Relaxed structures from a DFT study of the reaction O-H* + Ti(OiPr)4 → O-Ti(OiPr)3* + iPrOH (first ligand exchange) on hydroxylated bixbyite In2O3(111), with 3.4 bridging OH per nm²

They can include metastable forms and reference structures, such as a clean host or a free molecule. Learned potentials proposed many of the starting structures, and made any amorphous part.

A slab (C9H32In48O81Ti), relaxed in r2SCAN+rVV10 with the first 49 atoms held:
171
Lattice="14.3236 0 0 -7.1618 12.4046 0 0 0 30" pbc="T T F"
H 4.276 0.312 6.001
H 11.913 3.546 6
H 5.291 8.563 6
H 0.086 6.326 6.257
H -1.729 9.163 6.256
H 1.632 9.319 6.257
O 4.125 0.157 6.938
O 12.12 3.493 6.937
O 5.232 8.755 6.94
O -0.043 6.332 7.211
O 1.694 9.202 7.21
O -1.659 9.272 7.21
O 3.449 5.996 7.622
O -3.697 6.417 7.621
O 0.241 12.394 7.621
O 8.838 3.029 7.812
O 5.363 3.233 7.812
O 7.277 6.14 7.812
O 10.528 0.131 7.859
O 2.008 3.218 7.858
O 8.942 9.053 7.859
In -1.904 5.331 8.169
In 3.492 8.091 8.17
In -1.595 11.385 8.169
In 3.666 1.933 8.328
In 7.031 1.986 8.265
In 10.812 2.209 8.328
In 9.084 5.096 8.264
In 5.364 5.319 8.264
In 7 8.26 8.328
In -0.003 8.269 8.389
In 1.7 5.216 8.525
In -3.497 8.32 8.525
In 1.79 11.269 8.525
In 0.347 2.245 8.673
In -5.394 10.978 8.673
In 5.04 11.583 8.672
O 1.87 0.644 8.817
O 12.826 1.298 8.816
O 6.782 10.46 8.818
O -0.257 4.351 9.133
O 3.517 10.007 9.134
O -3.268 10.448 9.133
O 5.279 0.783 9.196
O 11.002 4.181 9.196
O 5.197 7.437 9.195
O -1.653 7.294 9.305
O 1.667 7.327 9.305
O -0.021 10.185 9.306
O 7.273 2.261 10.345
O 5.415 4.937 10.346
O 8.712 5.203 10.325
O 10.538 1.847 10.516
O 7.461 8.221 10.509
O 3.477 2.36 10.564
O 1.949 4.872 10.724
O -3.901 8.277 10.679
O 1.953 11.639 10.686
O 0.288 2.025 10.844
O -5.556 11.132 10.838
O 5.256 11.639 10.832
In 2.052 0.859 11.147
In 5.394 1.309 11.226
In 12.523 1.341 11.168
In 10.495 4.047 11.206
In 5.597 7.074 11.182
In 6.884 10.185 11.157
In -0.012 4.138 11.315
In -3.572 10.327 11.301
In 3.574 10.33 11.31
In 7.133 4.142 11.384
In 1.78 6.926 11.437
In -2.055 7.394 11.448
In 8.745 1.2 11.45
In 8.917 6.988 11.451
In 0.266 10.491 11.452
In 3.805 4.211 11.577
O -0.273 6.268 11.78
O 1.891 9.003 11.786
O -1.595 9.52 11.762
O 5.192 9.023 11.944
O -3.271 12.373 11.939
O -1.937 3.387 11.958
O 6.859 0.055 12.116
O 10.85 5.933 12.123
O 3.775 6.434 12.091
O 8.87 3.329 12.366
O 7.026 6.057 12.351
O 5.528 3.088 12.457
O 12.598 0.904 13.268
O 1.633 0.966 13.274
O 7.181 10.489 13.275
O 9.133 0.824 13.434
O 0.269 3.975 13.495
O 9.051 7.519 13.453
O -3.853 10.16 13.466
O 3.597 10.662 13.461
O 3.261 4.199 13.705
O -1.846 7.618 13.796
O 0.37 10.203 13.779
In -0.346 6.045 13.946
O 1.535 6.956 13.919
In -1.752 9.675 13.947
In 2.111 9.116 13.968
In -1.719 3.039 14.139
In 5.39 9.462 14.103
In -3.687 12.267 14.095
In 3.674 6.218 14.21
In 7.123 12.39 14.209
In 7.333 0.005 14.305
In -3.651 6.355 14.326
In 10.83 0.171 14.446
In 1.821 2.82 14.358
In 8.972 2.956 14.437
In 7.363 6.356 14.416
In 8.767 9.329 14.485
In 5.303 3.226 14.605
O -1.998 5.06 14.77
O 5.542 5.357 14.795
O 3.812 8.217 14.802
O -1.77 11.588 14.766
O 3.747 1.768 14.942
O 7.097 2.103 14.866
O 8.988 5.064 14.866
O 10.858 2.259 15.037
O 6.934 8.338 15.04
O -0.266 1.842 15.312
O -5.534 11.401 15.32
O 5.426 11.409 15.375
O -4.085 8.134 15.692
O 1.926 11.856 15.668
H 0.137 2.098 16.159
H -5.175 11.749 16.182
H 5.536 11.326 16.329
O 1.847 2.92 16.467
H -4.173 8.015 16.642
H 1.869 12.025 16.613
H 7.305 4.472 16.736
O 4.896 3.151 16.821
Ti 3.294 2.085 17.042
H 5.726 0.138 17.126
O 3.079 0.182 17.097
H 5.184 5.864 17.107
H -3.167 10.768 17.17
H 7.431 2.885 17.507
C 7.051 3.9 17.632
C -3.274 11.656 17.814
C 5.554 3.882 17.87
C 4.96 5.273 17.998
H 3.877 5.206 18.121
C -1.885 12.222 18.069
H 7.559 4.368 18.479
H -1.239 11.463 18.517
H 5.224 0.666 18.757
O 3.177 2.37 18.832
H 5.353 3.329 18.794
H 0.911 3.696 18.802
H 5.374 5.784 18.872
H -4.974 10.864 18.887
C -3.978 11.258 19.101
H 2.086 4.722 19.636
H -3.41 10.493 19.634
C 1.478 3.819 19.725
H -4.083 12.13 19.749
C 2.372 2.612 19.96
H 1.735 1.726 20.112
H 0.784 3.95 20.557
H 3.911 3.656 21.044
C 3.265 2.785 21.179
H 3.897 1.906 21.319
H 2.668 2.932 22.08

A slab (C9H32In48O81Ti), relaxed in r2SCAN+rVV10 with the first 49 atoms held:
171
Lattice="14.3236 0 0 -7.1618 12.4046 0 0 0 30" pbc="T T F"
H 4.276 0.312 6.001
H 11.913 3.546 6
H 5.291 8.563 6
H 0.086 6.326 6.257
H -1.729 9.163 6.256
H 1.632 9.319 6.257
O 4.125 0.157 6.938
O 12.12 3.493 6.937
O 5.232 8.755 6.94
O -0.043 6.332 7.211
O 1.694 9.202 7.21
O -1.659 9.272 7.21
O 3.449 5.996 7.622
O -3.697 6.417 7.621
O 0.241 12.394 7.621
O 8.838 3.029 7.812
O 5.363 3.233 7.812
O 7.277 6.14 7.812
O 10.528 0.131 7.859
O 2.008 3.218 7.858
O 8.942 9.053 7.859
In -1.904 5.331 8.169
In 3.492 8.091 8.17
In -1.595 11.385 8.169
In 3.666 1.933 8.328
In 7.031 1.986 8.265
In 10.812 2.209 8.328
In 9.084 5.096 8.264
In 5.364 5.319 8.264
In 7 8.26 8.328
In -0.003 8.269 8.389
In 1.7 5.216 8.525
In -3.497 8.32 8.525
In 1.79 11.269 8.525
In 0.347 2.245 8.673
In -5.394 10.978 8.673
In 5.04 11.583 8.672
O 1.87 0.644 8.817
O 12.826 1.298 8.816
O 6.782 10.46 8.818
O -0.257 4.351 9.133
O 3.517 10.007 9.134
O -3.268 10.448 9.133
O 5.279 0.783 9.196
O 11.002 4.181 9.196
O 5.197 7.437 9.195
O -1.653 7.294 9.305
O 1.667 7.327 9.305
O -0.021 10.185 9.306
O 7.277 2.261 10.344
O 5.416 4.937 10.346
O 8.714 5.206 10.326
O 10.539 1.847 10.518
O 7.461 8.219 10.511
O 3.477 2.359 10.561
O 1.947 4.873 10.721
O -3.901 8.275 10.68
O 1.953 11.64 10.686
O 0.286 2.026 10.842
O -5.556 11.13 10.837
O 5.256 11.64 10.833
In 2.051 0.86 11.145
In 5.396 1.305 11.223
In 12.524 1.342 11.168
In 10.496 4.048 11.207
In 5.597 7.073 11.183
In 6.883 10.184 11.156
In -0.01 4.137 11.317
In -3.573 10.324 11.3
In 3.574 10.331 11.31
In 7.137 4.143 11.382
In 1.779 6.927 11.438
In 8.747 1.202 11.453
In 8.915 6.987 11.458
In -2.055 7.393 11.451
In 0.266 10.493 11.454
In 3.802 4.21 11.571
O -0.273 6.267 11.781
O 1.891 9.004 11.786
O -1.595 9.521 11.763
O 5.191 9.022 11.943
O -3.271 12.37 11.93
O -1.936 3.389 11.958
O 6.861 0.058 12.12
O 10.848 5.933 12.128
O 3.773 6.431 12.088
O 5.53 3.084 12.444
O 8.872 3.333 12.37
O 7.025 6.056 12.357
O 12.604 0.91 13.272
O 1.63 0.97 13.265
O 7.182 10.484 13.274
O 9.134 0.828 13.438
O 0.271 3.974 13.498
O 9.049 7.514 13.461
O -3.854 10.158 13.466
O 3.599 10.664 13.462
O 3.26 4.189 13.698
O -1.846 7.618 13.798
O 0.373 10.206 13.781
In -0.346 6.043 13.948
O 1.536 6.954 13.916
In -1.749 9.676 13.948
In 2.112 9.115 13.967
In -1.712 3.041 14.138
In 5.39 9.461 14.103
In -3.69 12.265 14.081
In 3.673 6.213 14.207
In 7.127 12.389 14.203
In 7.333 0.012 14.313
In -3.654 6.355 14.333
In 10.83 0.173 14.448
In 1.82 2.814 14.383
In 8.977 2.96 14.442
In 7.355 6.352 14.428
In 8.766 9.328 14.489
In 5.292 3.216 14.576
O -2 5.06 14.772
O 5.534 5.354 14.796
O 3.812 8.215 14.796
O -1.768 11.592 14.763
O 3.746 1.749 14.938
O 7.103 2.115 14.878
O 8.981 5.064 14.886
O 10.866 2.261 15.037
O 6.933 8.339 15.044
O -0.225 1.856 15.312
O -5.536 11.412 15.314
O 5.431 11.414 15.375
O -4.084 8.139 15.696
O 1.928 11.861 15.673
H 0.116 2.081 16.192
H -5.2 11.798 16.173
H 5.542 11.328 16.328
O 1.903 2.952 16.49
H -4.17 8.029 16.647
H 1.875 12.036 16.617
O 4.945 3.152 16.764
H 6.591 4.335 16.93
H -3.178 10.837 16.862
O 3.014 0.211 17.126
Ti 3.342 2.105 17.058
H 5.658 0.182 17.341
H 4.641 5.742 17.358
C 5.807 3.951 17.595
C -3.364 11.559 17.674
H 6.997 2.26 18.186
C 5.041 5.128 18.167
C -2.017 12.069 18.156
H -5.112 10.506 18.387
H -1.386 11.238 18.479
C 6.462 3.088 18.656
H 4.222 4.775 18.795
H 5.703 5.754 18.77
C -4.151 10.861 18.77
O 3.274 2.367 18.856
H 5.018 0.352 18.994
H 0.984 1.041 19.052
H 0.654 2.777 19.179
H 7.179 3.682 19.228
H -3.597 10.002 19.156
H 5.711 2.688 19.338
H -4.345 11.547 19.597
C 1.072 1.914 19.702
C 2.534 2.176 20.035
H 2.289 4.274 20.458
H 2.946 1.294 20.551
H 0.492 1.736 20.61
C 2.704 3.386 20.941
H 3.76 3.566 21.147
H 2.185 3.233 21.89

A slab (C9H32In48O81Ti), relaxed in r2SCAN+rVV10 with the first 49 atoms held:
171
Lattice="14.3236 0 0 -7.1618 12.4046 0 0 0 30" pbc="T T F"
H 4.276 0.312 6.001
H 11.913 3.546 6
H 5.291 8.563 6
H 0.086 6.326 6.257
H -1.729 9.163 6.256
H 1.632 9.319 6.257
O 4.125 0.157 6.938
O 12.12 3.493 6.937
O 5.232 8.755 6.94
O -0.043 6.332 7.211
O 1.694 9.202 7.21
O -1.659 9.272 7.21
O 3.449 5.996 7.622
O -3.696 6.416 7.621
O 0.241 12.394 7.621
O 8.838 3.029 7.812
O 5.363 3.233 7.812
O 7.277 6.14 7.812
O 10.528 0.13 7.859
O 2.008 3.218 7.858
O 8.942 9.052 7.859
In -1.904 5.331 8.169
In 3.492 8.091 8.17
In -1.595 11.385 8.169
In 3.666 1.933 8.328
In 7.031 1.986 8.265
In 10.812 2.209 8.328
In 9.084 5.096 8.264
In 5.364 5.319 8.264
In 7 8.26 8.328
In -0.003 8.269 8.389
In 1.7 5.216 8.525
In -3.497 8.32 8.525
In 1.79 11.269 8.525
In 0.347 2.245 8.673
In -5.394 10.978 8.673
In 5.04 11.583 8.672
O 1.87 0.644 8.817
O 12.826 1.298 8.816
O 6.782 10.46 8.818
O -0.257 4.351 9.133
O 3.517 10.007 9.134
O -3.268 10.448 9.133
O 5.279 0.783 9.196
O 11.002 4.181 9.196
O 5.198 7.437 9.195
O -1.653 7.294 9.305
O 1.667 7.327 9.305
O -0.021 10.185 9.306
O 7.336 2.226 10.336
O 5.464 4.942 10.321
O 8.728 5.185 10.339
O 3.475 2.355 10.512
O 7.458 8.203 10.521
O 10.543 1.831 10.558
O 1.938 4.893 10.687
O -3.907 8.266 10.685
O 1.957 11.65 10.717
O 0.297 2.028 10.84
O -5.561 11.142 10.835
O 5.256 11.645 10.847
In 2.057 0.874 11.143
In 5.403 1.302 11.188
In 12.547 1.346 11.151
In 10.502 4.028 11.21
In 5.577 7.067 11.203
In 6.888 10.18 11.156
In 0.008 4.15 11.306
In -3.585 10.327 11.299
In 3.568 10.321 11.332
In 7.167 4.112 11.364
In 3.817 4.231 11.442
In 1.79 6.947 11.462
In 8.908 6.971 11.461
In -2.059 7.388 11.451
In 0.274 10.49 11.478
In 8.764 1.178 11.552
O -0.288 6.261 11.773
O 1.883 9.031 11.819
O -1.603 9.532 11.759
O -1.918 3.391 11.934
O 5.205 9.036 11.937
O -3.272 12.387 11.924
O 6.86 0.083 12.122
O 10.849 5.912 12.134
O 3.77 6.418 12.103
O 5.583 3.051 12.361
O 8.893 3.266 12.399
O 7 6.011 12.377
O 1.651 1.006 13.287
O 12.699 0.951 13.289
O 7.221 10.471 13.28
O -3.903 10.171 13.443
O 0.28 3.967 13.487
O 3.321 4.086 13.45
O 9.03 7.455 13.465
O 3.608 10.662 13.499
O 9.069 0.753 13.656
O 1.499 6.987 13.811
O -1.863 7.628 13.794
O 0.345 10.294 13.793
In -0.34 6.054 13.949
In -1.784 9.689 13.932
In -1.662 3.084 14.09
In 2.088 9.109 14.056
In 5.387 9.414 14.104
In -3.737 12.349 14.072
In -7.122 12.392 14.193
In 7.134 0.076 14.29
In 3.519 6.069 14.296
In 10.662 6.338 14.329
In 10.96 0.193 14.418
In 5.197 3.208 14.427
In 7.29 6.282 14.45
In 8.76 9.281 14.442
In 8.961 2.947 14.481
In 1.895 2.952 14.47
O 3.844 8.114 14.716
O -1.908 11.606 14.736
O -1.983 5.076 14.79
O 7.004 2.189 14.864
O 8.964 5.041 14.909
O 5.468 5.253 14.901
O 3.67 1.847 15.043
O 10.921 2.301 14.962
O 6.94 8.293 15.044
O 5.622 11.396 15.333
O 0.048 1.947 15.392
O -5.45 11.415 15.377
O 2.201 4.792 15.72
O -4.079 8.136 15.693
H 1.397 7.287 16.198
H -0.095 1.957 16.344
O 1.575 9.321 16.298
H 5.454 11.362 16.281
H -5.384 11.55 16.328
O 3.059 11.819 16.261
O 0.255 12.1 16.543
H 5.625 0.675 16.622
H 2.507 4.689 16.626
H -4.253 7.972 16.624
C 1.438 8.054 16.981
Ti 1.741 11.068 17.04
H -0.714 8.238 17.103
H 3.56 7.849 17.233
C 6.351 0.276 17.334
H 7.371 2.153 17.526
H -1.846 10.804 17.498
C 2.656 7.782 17.843
C 0.137 8.037 17.759
C 6.909 1.407 18.173
H -0.015 7.059 18.221
C -1.476 11.593 18.155
H 2.594 6.779 18.274
H 0.154 8.79 18.552
H 4.46 12.072 18.552
H 6.104 1.888 18.735
H 2.712 8.5 18.664
H 4.583 10.306 18.691
H -2.321 12.006 18.711
O 2.001 10.987 18.822
H 7.648 1.032 18.884
H -0.773 11.166 18.877
C 4.374 11.227 19.24
C 2.974 11.193 19.833
H 9.902 0.926 19.932
H 5.118 11.336 20.031
H 2.895 10.336 20.517
C 9.81 0.062 20.594
H 8.79 0.027 20.98
H 10.496 0.193 21.433

A slab (C9H32In48O81Ti), relaxed in r2SCAN+rVV10 with the first 49 atoms held:
171
Lattice="14.3236 0 0 -7.1618 12.4046 0 0 0 30" pbc="T T F"
H 4.276 0.312 6.001
H 11.913 3.546 6
H 5.291 8.563 6
H 0.086 6.326 6.257
H -1.729 9.163 6.256
H 1.632 9.319 6.257
O 4.125 0.157 6.938
O 12.12 3.493 6.937
O 5.232 8.755 6.94
O -0.043 6.332 7.211
O 1.694 9.202 7.21
O -1.659 9.272 7.21
O 3.449 5.996 7.622
O -3.697 6.417 7.621
O 0.241 12.394 7.621
O 8.838 3.029 7.812
O 5.363 3.233 7.812
O 7.277 6.14 7.812
O 10.528 0.131 7.859
O 2.008 3.218 7.858
O 8.942 9.053 7.859
In -1.904 5.331 8.169
In 3.492 8.091 8.17
In -1.595 11.385 8.169
In 3.666 1.933 8.328
In 7.031 1.986 8.265
In 10.812 2.209 8.328
In 9.084 5.096 8.264
In 5.364 5.319 8.264
In 7 8.26 8.328
In -0.003 8.269 8.389
In 1.7 5.216 8.525
In -3.497 8.32 8.525
In 1.79 11.269 8.525
In 0.347 2.245 8.673
In -5.394 10.978 8.673
In 5.04 11.583 8.672
O 1.87 0.644 8.817
O 12.826 1.298 8.816
O 6.782 10.46 8.818
O -0.257 4.351 9.133
O 3.517 10.007 9.134
O -3.268 10.448 9.133
O 5.279 0.783 9.196
O 11.002 4.181 9.196
O 5.197 7.437 9.195
O -1.653 7.294 9.305
O 1.667 7.327 9.305
O -0.021 10.185 9.306
O 7.277 2.26 10.344
O 5.416 4.937 10.345
O 8.714 5.205 10.326
O 10.539 1.847 10.518
O 7.461 8.219 10.511
O 3.477 2.358 10.561
O 1.948 4.873 10.721
O -3.901 8.276 10.681
O 1.952 11.64 10.686
O 0.287 2.026 10.842
O -5.556 11.13 10.837
O 5.256 11.64 10.833
In 2.052 0.859 11.146
In 5.395 1.305 11.224
In 12.524 1.342 11.168
In 10.496 4.048 11.207
In 5.597 7.073 11.183
In 6.883 10.184 11.156
In -0.01 4.137 11.317
In -3.572 10.325 11.301
In 3.574 10.331 11.31
In 7.137 4.143 11.381
In 1.779 6.927 11.437
In 8.746 1.201 11.454
In 8.916 6.987 11.456
In -2.055 7.394 11.45
In 0.266 10.493 11.454
In 3.802 4.21 11.57
O -0.273 6.267 11.781
O 1.89 9.005 11.786
O -1.595 9.521 11.763
O 5.191 9.022 11.942
O -3.271 12.37 11.934
O -1.935 3.388 11.958
O 6.86 0.058 12.121
O 10.849 5.933 12.127
O 3.773 6.433 12.087
O 5.531 3.085 12.444
O 8.872 3.332 12.369
O 7.025 6.055 12.356
O 12.605 0.909 13.272
O 1.63 0.967 13.267
O 7.182 10.484 13.274
O 9.133 0.827 13.439
O 0.272 3.974 13.498
O 9.049 7.514 13.459
O -3.854 10.158 13.468
O 3.6 10.664 13.46
O 3.259 4.193 13.696
O -1.845 7.618 13.798
O 0.372 10.206 13.78
In -0.346 6.044 13.947
O 1.536 6.955 13.916
In -1.749 9.676 13.948
In 2.112 9.117 13.967
In -1.712 3.04 14.138
In 5.39 9.461 14.102
In -3.688 12.265 14.089
In 3.672 6.214 14.205
In 7.127 12.388 14.205
In 7.333 0.011 14.313
In -3.653 6.355 14.332
In 10.831 0.172 14.447
In 1.822 2.814 14.377
In 8.977 2.959 14.442
In 7.355 6.351 14.427
In 8.766 9.327 14.487
In 5.293 3.217 14.576
O -1.999 5.06 14.772
O 5.534 5.353 14.796
O 3.812 8.216 14.797
O -1.768 11.59 14.767
O 3.745 1.757 14.932
O 7.102 2.115 14.878
O 8.982 5.063 14.881
O 10.866 2.26 15.037
O 6.933 8.337 15.042
O -0.226 1.856 15.312
O -5.539 11.406 15.317
O 5.43 11.413 15.375
O -4.085 8.135 15.696
O 1.93 11.856 15.67
H 0.119 2.082 16.19
H -5.191 11.787 16.172
H 5.541 11.326 16.328
O 1.904 2.953 16.486
H -4.175 8.017 16.646
H 1.879 12.02 16.616
O 4.946 3.147 16.771
H 6.607 4.309 16.944
H -3.212 10.788 16.972
O 3.045 0.207 17.099
Ti 3.34 2.108 17.061
H 5.683 0.127 17.289
H 4.676 5.758 17.299
C 5.803 3.953 17.601
C -3.359 11.58 17.724
C 5.041 5.152 18.13
C -1.991 12.085 18.146
H 6.951 2.258 18.263
H -1.375 11.264 18.521
H -5.13 10.662 18.558
C 6.422 3.108 18.698
H 4.198 4.824 18.739
H 5.695 5.778 18.742
H 5.073 0.428 18.937
O 3.239 2.36 18.858
C -4.148 11.005 18.89
H 0.593 2.76 18.986
H 0.958 1.029 19.079
H 7.137 3.706 19.269
H -3.619 10.159 19.335
H 5.653 2.74 19.378
C 0.995 1.972 19.627
H -4.292 11.766 19.66
C 2.431 2.305 20.007
H 2.132 4.433 20.146
H 0.368 1.886 20.517
H 2.825 1.503 20.653
C 2.527 3.622 20.762
H 3.565 3.848 21.01
H 1.951 3.577 21.688
